Relaxed structures from a DFT study of Be on In's site at the In core of the 90° Shockley partial in InP (F-43m)

They can include metastable forms and reference structures, such as a clean host or a free molecule. Learned potentials proposed many of the starting structures, and made any amorphous part.

The defect in the dipole's cell (BeIn287P288, charge +3), relaxed in r2SCAN:
576
Lattice="20.4103 -20.5032 0.021 22.9027 20.5032 -0.0398 0 0 16.707" pbc="T T T"
In 18.699 -13.238 0.01
P 11.416 -10.674 0.023
P 18.674 -10.676 0.006
In 21.087 -9.824 0.004
In 28.277 -9.814 0.001
P 21.136 -7.263 0
P 28.304 -7.263 0.003
In 16.328 -6.414 0.001
In 23.545 -6.398 -0.001
In 30.702 -6.423 0.022
In 8.979 -6.347 0.011
P 30.782 -3.859 0.007
P 37.697 -3.925 -0.002
P 8.919 -3.767 0.008
In 11.322 -2.782 0
P 3.517 -0.464 0.023
P 19.294 -0.449 0.015
P 11.005 -0.207 0.026
In 21.728 0.442 -0.009
In 8.432 0.465 0.034
P 36.882 2.936 -0.007
P 22.05 2.987 -0.012
In 24.479 3.867 -0.015
P 17.413 6.435 -0.003
P 24.592 6.422 -0.008
P 31.88 6.357 0.038
In 34.305 7.242 -0.007
In 19.82 7.276 -0.009
In 27.018 7.268 -0.002
P 12.653 9.805 -0.013
P 19.831 9.825 0.001
P 27.058 9.833 -0.007
In 15.047 10.641 0.03
In 22.23 10.687 -0.011
In 29.48 10.691 0.007
P 22.179 13.245 -0.017
P 29.465 13.264 -0.015
In 17.396 14.033 -0.005
In 24.583 14.093 -0.024
In 19.643 17.496 -0.032
In 31.864 3.777 0.111
P 15.009 13.184 0.087
In 33.187 -3.082 0.287
P 33.937 -0.612 0.9
P 36.011 -0.627 1.742
Be 11.416 0.764 1.924
P 12.715 -3.727 1.996
P 30.045 -0.496 2.002
In 25.368 0.447 1.989
In 40.86 0.449 2.043
P 11.406 2.886 2.012
In 6.767 3.904 2.021
In 9.069 7.292 2.048
In 23.228 17.508 2.048
P 17.633 -17.506 2.091
In 20.04 -16.645 2.096
P 19.914 -14.093 2.096
P 27.092 -14.063 2.083
In 15.028 -13.27 2.1
In 22.315 -13.237 2.093
P 15.033 -10.687 2.097
P 22.286 -10.682 2.089
P 29.452 -10.678 2.088
In 31.859 -9.885 2.087
In 10.209 -9.786 2.114
In 17.461 -9.831 2.098
In 24.683 -9.818 2.089
P 31.845 -7.353 2.092
P 17.516 -7.26 2.1
P 24.721 -7.265 2.084
P 10.224 -7.193 2.1
In 19.944 -6.413 2.09
In 27.12 -6.419 2.084
In 12.656 -6.32 2.059
P 27.225 -3.862 2.072
P 5.213 -3.84 2.1
P 20.09 -3.849 2.09
In 36.517 -3.139 2.102
In 7.636 -3 2.116
In 15.219 -3.002 2.052
In 22.519 -2.975 2.076
In 29.622 -3.036 2.091
P 7.201 -0.444 2.083
P 15.63 -0.443 2.108
P 22.915 -0.431 2.058
In 4.717 0.435 2.062
In 18.131 0.431 2.101
P 4.412 2.982 2.074
P 18.449 2.975 2.074
P 25.693 2.991 2.059
In 35.546 3.716 2.08
In 20.872 3.849 2.073
In 28.155 3.822 2.07
In 13.733 3.904 2.09
P 35.507 6.315 2.07
P 13.811 6.434 2.073
P 20.983 6.403 2.081
P 28.234 6.389 2.08
In 30.671 7.23 2.13
In 16.222 7.252 2.092
In 23.392 7.274 2.08
P 16.234 9.794 2.112
P 23.427 9.832 2.079
P 30.7 9.814 2.095
In 18.628 10.658 2.091
In 25.84 10.685 2.079
P 18.583 13.209 2.092
P 25.806 13.248 2.069
In 20.97 14.083 2.074
In 28.221 14.098 2.071
P 20.842 16.64 2.057
P 22.865 20.058 2.05
In 34.227 -6.531 2.222
P 33.032 2.884 2.249
P 34.167 -3.996 2.41
In 32.35 0.416 2.647
P 11.863 -0.271 3.822
In 28.821 0.428 4.033
In 37.092 0.428 3.992
In 11.537 -2.857 4.098
P 26.431 -0.44 4.122
P 39.579 -0.436 4.06
P 14.887 3.001 4.15
P 36.855 2.971 4.149
In 39.294 3.839 4.132
In 10.358 3.915 4.081
In 24.483 3.852 4.147
P 10.259 6.446 4.134
P 24.447 16.649 4.141
In 19.643 17.527 4.133
P 21.243 -17.521 4.182
In 23.63 -16.65 4.184
P 16.277 -14.103 4.183
P 23.508 -14.103 4.183
In 18.696 -13.248 4.182
In 25.892 -13.237 4.177
P 11.418 -10.686 4.195
P 18.677 -10.688 4.179
P 25.855 -10.693 4.177
In 28.25 -9.861 4.175
In 13.831 -9.783 4.179
In 21.089 -9.833 4.178
P 21.14 -7.274 4.172
P 28.249 -7.325 4.175
P 13.86 -7.191 4.163
In 30.661 -6.585 4.186
In 16.308 -6.373 4.179
In 23.545 -6.406 4.17
In 9.014 -6.302 4.193
P 30.64 -4.065 4.164
P 23.683 -3.851 4.161
P 37.708 -3.901 4.203
P 16.411 -3.795 4.18
P 9.027 -3.686 4.184
In 3.946 -3.003 4.182
In 18.886 -2.984 4.168
In 26.089 -2.987 4.157
P 3.591 -0.448 4.172
P 19.252 -0.436 4.199
In 1.16 0.434 4.155
In 21.722 0.437 4.151
In 14.43 0.487 4.164
In 7.837 0.661 4.207
P 29.349 2.946 4.179
P 22.052 2.982 4.154
P 7.933 3.142 4.173
In 17.307 3.85 4.168
P 31.875 6.348 4.242
P 17.392 6.398 4.179
P 24.599 6.413 4.16
In 34.307 7.226 4.164
In 12.649 7.298 4.162
In 19.798 7.257 4.17
In 27.023 7.27 4.164
P 12.639 9.828 4.17
P 19.824 9.808 4.174
P 27.068 9.84 4.163
In 15.05 10.62 4.208
In 22.222 10.678 4.168
In 29.491 10.707 4.176
P 22.177 13.236 4.162
P 29.493 13.293 4.159
In 17.396 14.047 4.186
In 24.578 14.089 4.155
In 31.847 3.768 4.331
P 15.027 13.156 4.262
In 32.926 -3.119 4.488
P 32.248 -0.631 5.126
P 30.167 -0.629 5.944
P 36.13 -0.498 6.138
In 40.836 0.437 6.149
In 11.33 0.667 6.107
P 20.096 -3.85 6.243
P 12.704 -3.693 6.244
In 29.582 -3.122 6.237
In 22.522 -2.979 6.247
P 22.906 -0.436 6.229
In 25.328 0.459 6.229
P 18.459 2.976 6.25
P 25.671 3.001 6.243
In 20.878 3.845 6.243
In 28.118 3.851 6.238
P 13.837 6.47 6.248
In 9.073 7.286 6.231
In 23.398 7.269 6.248
P 25.805 13.244 6.243
In 20.979 14.1 6.247
In 28.218 14.091 6.244
P 20.845 16.659 6.225
In 23.232 17.522 6.228
P 22.88 20.074 6.197
P 17.612 -17.515 6.263
In 20.028 -16.659 6.269
P 19.906 -14.104 6.273
P 27.089 -14.048 6.278
In 15.071 -13.226 6.273
In 22.309 -13.247 6.274
P 15.052 -10.657 6.263
P 22.278 -10.692 6.269
P 29.455 -10.678 6.26
In 31.857 -9.864 6.287
In 10.213 -9.789 6.284
In 17.477 -9.817 6.264
In 24.674 -9.827 6.265
P 17.526 -7.253 6.251
P 24.707 -7.276 6.263
P 31.847 -7.33 6.296
P 10.225 -7.195 6.282
In 19.953 -6.409 6.257
In 27.108 -6.444 6.264
In 12.654 -6.305 6.255
P 27.188 -3.893 6.258
P 5.212 -3.845 6.267
In 7.636 -3.004 6.26
In 36.511 -3.045 6.275
In 15.214 -2.916 6.284
P 7.151 -0.448 6.327
P 15.503 -0.355 6.333
In 4.689 0.437 6.284
In 18.015 0.444 6.271
P 4.406 2.985 6.256
P 11.445 3.149 6.252
In 35.641 3.841 6.279
In 6.751 3.924 6.302
In 13.871 3.943 6.272
P 20.989 6.403 6.253
P 28.223 6.41 6.259
P 35.557 6.402 6.255
In 16.245 7.279 6.276
In 30.657 7.255 6.306
P 16.246 9.817 6.297
P 23.43 9.829 6.253
P 30.696 9.831 6.271
In 18.643 10.663 6.264
In 25.843 10.679 6.252
P 18.599 13.211 6.264
In 34.239 -6.521 6.365
P 33.219 2.94 6.43
P 34.193 -3.979 6.483
In 33.847 0.465 6.819
P 10.562 -0.491 8.188
P 26.621 -0.429 8.243
In 29.116 0.437 8.184
In 37.372 0.406 8.17
In 28.278 -9.81 8.346
P 13.881 -7.217 8.326
In 16.326 -6.398 8.338
P 16.466 -3.836 8.318
P 23.688 -3.836 8.339
In 11.293 -2.993 8.294
In 18.917 -2.985 8.332
In 26.097 -2.958 8.338
P 19.308 -0.445 8.286
P 39.767 -0.447 8.283
In 1.158 0.432 8.344
In 21.731 0.445 8.299
P 36.886 2.938 8.347
P 22.059 2.989 8.33
P 29.382 2.977 8.306
In 24.482 3.867 8.331
In 39.3 3.854 8.328
P 24.593 6.421 8.342
P 10.26 6.494 8.328
In 34.304 7.243 8.347
In 12.665 7.295 8.345
In 19.84 7.296 8.347
P 12.653 9.824 8.343
P 27.05 9.825 8.346
In 22.243 10.702 8.343
P 29.439 13.24 8.342
P 22.19 13.259 8.337
In 17.4 14.039 8.349
In 24.594 14.106 8.334
P 24.47 16.666 8.316
In 19.649 17.5 8.322
P 21.238 -17.522 8.357
In 23.625 -16.652 8.371
P 16.282 -14.09 8.366
P 23.518 -14.098 8.361
In 18.701 -13.238 8.364
In 25.893 -13.194 8.363
P 11.415 -10.674 8.378
P 18.675 -10.676 8.357
P 25.877 -10.65 8.354
In 13.836 -9.798 8.353
In 21.089 -9.824 8.357
P 21.136 -7.263 8.351
P 28.304 -7.259 8.352
In 8.95 -6.399 8.377
In 23.546 -6.398 8.35
In 30.704 -6.421 8.373
P 30.782 -3.858 8.36
P 37.701 -3.919 8.352
P 8.862 -3.831 8.38
In 3.977 -2.991 8.37
P 3.618 -0.437 8.408
P 7.945 3.032 8.358
P 15.013 3.111 8.354
In 17.391 3.921 8.351
In 10.288 3.973 8.373
P 31.879 6.356 8.391
P 17.444 6.457 8.358
In 27.016 7.263 8.35
P 19.845 9.843 8.355
In 15.051 10.652 8.387
In 29.47 10.672 8.361
P 15.012 13.194 8.441
In 8.21 0.495 8.459
In 14.518 0.607 8.548
In 31.863 3.777 8.463
In 33.187 -3.081 8.64
P 33.936 -0.61 9.254
In 12.069 0.621 9.931
P 36.01 -0.623 10.093
P 12.759 -3.73 10.318
In 25.376 0.449 10.329
P 17.641 -17.504 10.444
P 19.919 -14.093 10.449
P 27.087 -14.051 10.439
P 15.03 -10.678 10.45
P 22.289 -10.682 10.443
P 29.448 -10.65 10.439
In 31.859 -9.871 10.444
In 17.46 -9.828 10.445
In 24.685 -9.815 10.446
P 17.512 -7.257 10.439
P 24.719 -7.262 10.438
P 31.846 -7.341 10.446
In 19.941 -6.408 10.437
In 27.12 -6.418 10.438
In 12.672 -6.32 10.401
P 27.222 -3.86 10.425
P 20.088 -3.844 10.43
In 22.518 -2.969 10.423
In 29.619 -3.035 10.443
In 15.283 -2.945 10.399
P 15.912 -0.453 10.413
P 30.037 -0.493 10.355
P 22.927 -0.426 10.377
In 18.283 0.437 10.425
In 40.884 0.452 10.391
P 4.399 2.976 10.435
P 18.516 2.988 10.428
P 25.697 2.995 10.409
P 11.439 3.064 10.414
In 35.546 3.718 10.433
In 28.157 3.824 10.422
In 6.744 3.914 10.434
In 20.912 3.866 10.428
In 13.799 3.981 10.403
P 35.507 6.317 10.424
P 21.008 6.419 10.434
P 28.237 6.391 10.433
P 13.851 6.502 10.441
In 9.054 7.324 10.407
In 16.259 7.291 10.445
In 23.411 7.288 10.434
P 23.439 9.845 10.433
P 30.703 9.815 10.45
In 18.646 10.68 10.445
In 25.85 10.698 10.434
P 18.594 13.228 10.446
P 25.817 13.262 10.426
In 20.981 14.097 10.429
In 28.231 14.117 10.435
P 20.853 16.653 10.411
In 23.24 17.517 10.405
P 22.898 20.069 10.397
In 20.049 -16.647 10.452
In 15.027 -13.263 10.454
In 22.322 -13.238 10.451
In 10.212 -9.78 10.472
P 10.233 -7.188 10.461
P 5.237 -3.819 10.466
In 36.518 -3.134 10.455
In 7.654 -2.93 10.504
In 4.82 0.44 10.508
In 30.673 7.232 10.485
P 16.253 9.828 10.468
In 34.229 -6.524 10.576
P 7.287 -0.378 10.643
P 33.031 2.885 10.602
P 34.168 -3.989 10.764
In 32.345 0.417 10.999
P 12.337 -0.412 12.294
In 37.095 0.431 12.341
P 39.582 -0.432 12.4
In 28.814 0.43 12.389
P 21.243 -17.519 12.542
P 16.277 -14.099 12.535
P 23.513 -14.104 12.541
In 18.697 -13.244 12.533
In 25.898 -13.235 12.542
P 18.676 -10.682 12.53
P 25.856 -10.69 12.535
In 28.249 -9.856 12.536
In 13.829 -9.771 12.535
In 21.089 -9.828 12.53
P 21.135 -7.267 12.524
P 28.248 -7.32 12.531
P 13.855 -7.178 12.527
In 30.66 -6.581 12.542
In 16.311 -6.387 12.527
In 23.542 -6.4 12.524
In 9.03 -6.256 12.547
P 30.638 -4.061 12.518
P 16.432 -3.819 12.525
P 23.676 -3.842 12.514
In 3.953 -2.992 12.544
In 18.903 -2.985 12.521
In 26.086 -2.982 12.511
In 11.637 -2.889 12.468
P 19.387 -0.453 12.531
P 26.421 -0.434 12.478
In 1.178 0.438 12.519
In 14.737 0.424 12.47
In 21.814 0.443 12.507
P 29.348 2.948 12.535
P 14.944 2.984 12.458
P 22.082 2.993 12.515
P 36.857 2.973 12.501
P 7.896 3.08 12.516
In 39.296 3.843 12.483
In 17.332 3.857 12.498
In 24.505 3.863 12.505
In 10.252 3.986 12.485
P 17.417 6.406 12.527
P 24.612 6.424 12.516
P 10.258 6.513 12.485
In 34.307 7.229 12.519
In 12.653 7.326 12.518
In 19.816 7.266 12.52
In 27.034 7.28 12.518
P 19.834 9.818 12.528
P 12.644 9.854 12.528
P 27.079 9.85 12.518
In 22.231 10.686 12.522
In 29.501 10.723 12.529
P 22.183 13.243 12.517
P 29.512 13.308 12.514
In 17.4 14.055 12.54
In 24.585 14.096 12.512
P 24.455 16.654 12.498
In 19.646 17.532 12.486
In 23.634 -16.655 12.552
P 11.419 -10.684 12.552
P 37.71 -3.895 12.556
P 9.074 -3.642 12.555
P 3.603 -0.44 12.56
P 31.875 6.35 12.597
In 15.057 10.636 12.562
P 15.031 13.169 12.617
In 31.846 3.77 12.685
In 32.924 -3.116 12.843
In 8.418 0.574 12.8
P 32.244 -0.629 13.48
In 10.916 0.647 14.132
P 30.163 -0.627 14.299
P 36.13 -0.497 14.487
In 40.821 0.438 14.495
P 11.43 3.109 14.544
In 13.801 3.921 14.499
P 22.856 20.07 14.535
P 17.608 -17.513 14.617
In 20.023 -16.656 14.623
P 19.904 -14.1 14.626
P 27.092 -14.062 14.638
In 15.071 -13.223 14.625
In 22.309 -13.244 14.625
P 15.05 -10.652 14.618
P 22.277 -10.688 14.622
P 29.454 -10.672 14.625
In 31.855 -9.861 14.644
In 10.215 -9.779 14.638
In 17.478 -9.818 14.619
In 24.674 -9.825 14.62
P 17.524 -7.254 14.61
P 24.705 -7.273 14.616
P 10.232 -7.184 14.632
In 19.951 -6.409 14.615
In 27.107 -6.443 14.622
In 12.658 -6.292 14.638
P 27.185 -3.891 14.612
P 5.224 -3.846 14.618
P 20.097 -3.848 14.607
In 29.58 -3.121 14.592
In 15.227 -3.001 14.638
In 22.525 -2.974 14.608
In 36.51 -3.044 14.628
In 7.633 -2.94 14.622
P 15.76 -0.463 14.615
P 22.917 -0.432 14.623
In 18.223 0.439 14.6
In 25.338 0.462 14.602
P 4.408 2.984 14.624
P 18.475 2.985 14.599
P 25.677 3.004 14.607
In 35.641 3.842 14.632
In 6.769 3.899 14.617
In 20.894 3.854 14.599
In 28.122 3.855 14.597
P 20.995 6.408 14.609
P 28.227 6.415 14.615
P 35.557 6.402 14.608
P 13.842 6.453 14.586
In 9.068 7.292 14.594
In 16.241 7.274 14.608
In 23.405 7.273 14.604
P 16.246 9.813 14.648
P 23.434 9.832 14.609
P 30.7 9.837 14.625
In 18.642 10.66 14.615
In 25.847 10.683 14.606
P 18.597 13.208 14.618
P 25.811 13.245 14.598
In 20.976 14.097 14.6
In 28.226 14.098 14.596
P 20.839 16.655 14.578
In 23.226 17.52 14.579
P 31.846 -7.326 14.653
In 34.239 -6.518 14.721
P 12.711 -3.69 14.67
In 4.71 0.437 14.681
In 30.66 7.261 14.662
P 34.192 -3.977 14.837
P 7.106 -0.433 14.757
P 33.219 2.941 14.783
In 33.846 0.465 15.171
In 29.119 0.438 16.543
In 37.367 0.404 16.523
P 39.759 -0.45 16.634
P 26.625 -0.43 16.613
P 21.231 -17.517 16.714
In 23.622 -16.647 16.715
P 16.28 -14.09 16.718
P 23.514 -14.094 16.715
In 25.895 -13.201 16.709
P 25.876 -10.655 16.709
In 13.837 -9.801 16.713
P 13.881 -7.22 16.699
P 16.469 -3.848 16.704
P 23.689 -3.837 16.698
In 3.961 -3.005 16.704
In 18.921 -2.997 16.7
In 26.098 -2.958 16.695
In 1.092 0.433 16.696
In 14.965 0.671 16.677
P 7.969 2.997 16.685
P 29.384 2.977 16.663
P 14.909 3.149 16.667
In 10.313 3.926 16.664
In 17.36 3.902 16.686
In 39.295 3.853 16.68
P 10.266 6.455 16.68
In 12.659 7.274 16.677
P 24.455 16.651 16.667
